Relaxed structures: Fm-3m HoS(100) on Fm-3m ScSe(100)

1 cell of HoS(100) on 1 of ScSe(100), with [01-1] along [011]; the film is strained by −0.1% and −0.1% in the plane and +0.2% along its normal. The learned potential PET-MAD placed the film on the substrate, for up to three pairs of terminations. DFT then relaxed up to 6 Å on each side of the interface, with the rest of the substrate held and the rest of the film rigid, and the same atoms of each slab alone.

The interface (5 Ho, 5 S, 5 Sc and 5 Se atoms), relaxed in r2SCAN+rVV10:
20
Lattice="3.8564 0 0 0 3.8564 0 0 0 38.4" pbc="T T F"
Se 1.926 1.918 6.741
Sc 3.855 3.846 7.097
Sc 1.927 1.918 9.524
Se 3.854 3.847 9.664
Sc 0 0 12.314
Se 1.928 1.928 12.314
Sc 1.93 1.929 15.003
Se 0.002 0.001 15.05
Se 1.932 1.931 17.702
Sc 0.003 0.003 17.818
S 0.005 0.004 20.415
Ho 1.933 1.932 20.524
Ho 0.006 0.005 23.156
S 1.935 1.933 23.195
S 0.007 0.006 25.889
Ho 1.935 1.935 25.889
S 1.935 1.935 28.606
Ho 0.007 0.006 28.679
Ho 1.935 1.936 31.24
S 0.007 0.009 31.556

The strained slab of Fm-3m HoS(100) alone (5 Ho and 5 S atoms), relaxed in r2SCAN+rVV10:
10
Lattice="3.8564 0 0 0 3.8564 0 0 0 25.6" pbc="T T F"
S 0.013 0.014 7.204
Ho 1.942 1.942 7.563
Ho 0.013 0.013 10.053
S 1.942 1.942 10.133
S 0.014 0.013 12.801
Ho 1.942 1.941 12.801
S 1.941 1.942 15.517
Ho 0.013 0.013 15.59
Ho 1.942 1.943 18.152
S 0.013 0.015 18.468
